Relaxed surfaces of CaC2N2S2 (C2/c)

Miller indices refer to the conventional cell with roughly a = 9.6 Å, b = 6.4 Å, c = 7.9 Å, beta = 90.8°. A slab's termination, or an adsorbate's site, needn't be the most stable one. Unless it was free, the lattice is the bulk crystal's, which may come from another functional.

A (100) slab (12 C, 6 Ca, 12 N and 12 S atoms), relaxed in r2SCAN:
42
Lattice="6.4041 0 0 0 7.7613 0 0 0 28.6871" pbc="T T F"
S 2.877 1.332 7.485
S 3.527 5.212 7.485
C 4.201 0.765 8.197
C 2.204 4.646 8.197
N 5.211 0.359 8.679
N 1.193 4.24 8.679
Ca 0.623 1.883 9.489
Ca 5.781 5.763 9.489
N 5.063 3.391 10.043
N 1.341 7.272 10.043
C 4.095 3.022 10.605
C 2.309 6.903 10.605
S 2.799 2.504 11.427
S 3.605 6.384 11.427
S 6.053 1.325 12.388
S 0.352 5.206 12.388
C 0.9 0.724 13.217
C 5.504 4.605 13.217
N 1.837 0.308 13.803
N 4.567 4.189 13.803
Ca 3.762 1.866 14.344
Ca 2.642 5.746 14.344
N 1.837 3.423 14.884
N 4.567 7.303 14.884
C 0.9 3.007 15.47
C 5.504 6.888 15.47
S 6.053 2.406 16.299
S 0.352 6.286 16.299
S 2.799 1.227 17.261
S 3.605 5.108 17.261
C 4.095 0.709 18.082
C 2.309 4.589 18.082
N 5.063 0.34 18.644
N 1.341 4.221 18.644
Ca 0.623 1.849 19.198
Ca 5.781 5.729 19.198
N 5.211 3.372 20.009
N 1.193 7.253 20.009
C 4.201 2.966 20.49
C 2.204 6.847 20.49
S 2.877 2.399 21.202
S 3.527 6.28 21.202

A (100) slab (20 C, 10 Ca, 20 N and 20 S atoms), relaxed in r2SCAN with the first 26 atoms held:
70
Lattice="6.4041 0 0 0 7.7613 0 0 0 38.4413" pbc="T T F"
N 1.839 3.415 14.895
N 4.565 7.296 14.895
C 0.897 3.008 15.477
C 5.507 6.888 15.477
S 6.037 2.424 16.3
S 0.368 6.305 16.3
S 2.834 1.282 17.264
S 3.57 5.162 17.264
C 4.099 0.698 18.087
C 2.305 4.579 18.087
N 5.041 0.291 18.669
N 1.363 4.172 18.669
Ca 0.565 1.841 19.221
Ca 5.839 5.721 19.221
N 5.041 3.39 19.772
N 1.363 7.271 19.772
C 4.099 2.983 20.354
C 2.305 6.864 20.354
S 2.834 2.4 21.177
S 3.57 6.28 21.177
S 6.037 1.257 22.141
S 0.368 5.137 22.141
C 0.897 0.673 22.964
C 5.507 4.554 22.964
N 1.839 0.266 23.546
N 4.565 4.147 23.546
S 2.877 1.332 7.485
S 3.527 5.212 7.485
C 4.201 0.765 8.197
C 2.204 4.646 8.197
N 5.211 0.359 8.679
N 1.193 4.24 8.679
Ca 0.623 1.883 9.489
Ca 5.781 5.763 9.489
N 5.063 3.391 10.043
N 1.341 7.272 10.043
C 4.095 3.022 10.605
C 2.309 6.903 10.605
S 2.799 2.504 11.427
S 3.605 6.384 11.427
S 6.053 1.325 12.388
S 0.352 5.206 12.388
C 0.9 0.724 13.217
C 5.504 4.605 13.217
N 1.837 0.308 13.803
N 4.567 4.189 13.803
Ca 3.762 1.866 14.344
Ca 2.642 5.746 14.344
Ca 3.762 1.816 24.098
Ca 2.642 5.696 24.098
N 1.837 3.373 24.639
N 4.567 7.254 24.639
C 0.9 2.957 25.224
C 5.504 6.838 25.224
S 6.053 2.356 26.053
S 0.352 6.237 26.053
S 2.799 1.178 27.015
S 3.605 5.058 27.015
C 4.095 0.659 27.836
C 2.309 4.54 27.836
N 5.063 0.29 28.398
N 1.341 4.171 28.398
Ca 0.623 1.799 28.952
Ca 5.781 5.679 28.952
N 5.211 3.322 29.763
N 1.193 7.203 29.763
C 4.201 2.916 30.244
C 2.204 6.797 30.244
S 2.877 2.35 30.956
S 3.527 6.23 30.956
